Relaxed surfaces of NiMnAs (F-43m)

Miller indices refer to the conventional cell with roughly a = 5.6 Å. A slab's termination, or an adsorbate's site, needn't be the most stable one. Unless it was free, the lattice is the bulk crystal's, which may come from another functional.

A (111) slab (4 As, 4 Mn and 4 Ni atoms, net moment 16.2 μB), relaxed in r2SCAN with the first 6 atoms held:
12
Lattice="3.9651 0 0 -1.9825 3.4338 0 0 0 25.6111" pbc="T T F"
Mn 0 2.289 10.377
Ni 1.983 1.145 11.187
As 0 0 11.996
Mn 1.983 1.145 13.615
Ni 0 0 14.424
As 0 2.289 15.234
Mn 0 0 7.165
Ni 0 2.289 7.985
As 1.983 1.145 8.696
Mn 0 0 16.873
Ni 0 2.289 17.652
As 1.983 1.145 18.275

A (110) slab (6 As, 6 Mn and 6 Ni atoms, net moment 24.3 μB), relaxed in r2SCAN:
18
Lattice="3.9651 0 0 0 5.6074 0 0 0 24.1926" pbc="T T F"
Mn 0 0.056 7.112
As 0 2.826 7.146
Ni 1.983 4.164 7.243
As 1.983 0.01 9.095
Ni 0 1.387 9.145
Mn 1.983 2.777 9.139
As 0 2.803 11.11
Ni 1.983 4.208 11.105
Mn 0 5.599 11.104
As 1.983 0 13.083
Ni 0 1.404 13.088
Mn 1.983 2.795 13.088
Ni 1.983 4.191 15.047
As 0 2.814 15.098
Mn 0 5.581 15.054
Ni 0 1.361 16.95
As 1.983 0.023 17.046
Mn 1.983 2.859 17.08

A (331) slab (8 As, 8 Mn and 8 Ni atoms, net moment 33.6 μB), relaxed in r2SCAN with the first 10 atoms held:
24
Lattice="3.9651 0 0 1.9825 8.6416 0 0 0 23.9282" pbc="T T F"
Ni 1.983 5.003 10.034
As 3.965 3.639 10.356
Mn 3.965 0.91 10.999
Ni 3.965 8.187 11.321
As 1.983 6.822 11.643
Mn 1.983 4.093 12.286
Ni 3.965 2.729 12.607
As 1.983 1.364 12.929
Mn 3.965 7.277 13.572
Ni 1.983 5.913 13.894
Mn 1.983 8.447 7.347
Ni 3.965 7.147 7.58
As 1.983 5.822 7.727
Mn 1.983 3.277 8.326
Ni 3.965 1.817 8.8
As 1.983 0.518 8.936
Mn 3.965 6.342 9.754
As 3.965 4.57 14.199
Mn 3.965 1.694 14.832
Ni 1.983 0.41 15.27
As 1.983 7.688 15.502
Mn 1.983 5.099 16.159
Ni 3.965 3.558 16.315
As 1.983 2.421 16.636

A (100) slab (8 As, 8 Mn and 8 Ni atoms, net moment 32.6 μB), relaxed in r2SCAN:
24
Lattice="5.6074 0 0 0 5.6074 0 0 0 25.4949" pbc="T T F"
Ni 4.206 1.402 7.524
Mn 0.213 3.017 8.515
Mn 2.59 5.394 8.515
As 5.6 0.007 8.57
As 2.811 2.796 8.57
Ni 1.402 1.402 9.953
Ni 4.206 4.206 9.953
Mn 5.603 0.005 11.323
Mn 2.808 2.799 11.323
As 0.004 2.807 11.365
As 2.8 5.604 11.365
Ni 1.402 4.206 12.744
Ni 4.206 1.402 12.751
As 5.604 0.004 14.13
As 2.807 2.8 14.13
Mn 0.005 2.808 14.171
Mn 2.799 5.603 14.171
Ni 1.402 1.402 15.541
Ni 4.206 4.206 15.541
As 0.007 2.811 16.925
As 2.796 5.6 16.925
Mn 5.394 0.213 16.98
Mn 3.017 2.59 16.98
Ni 1.402 4.206 17.971
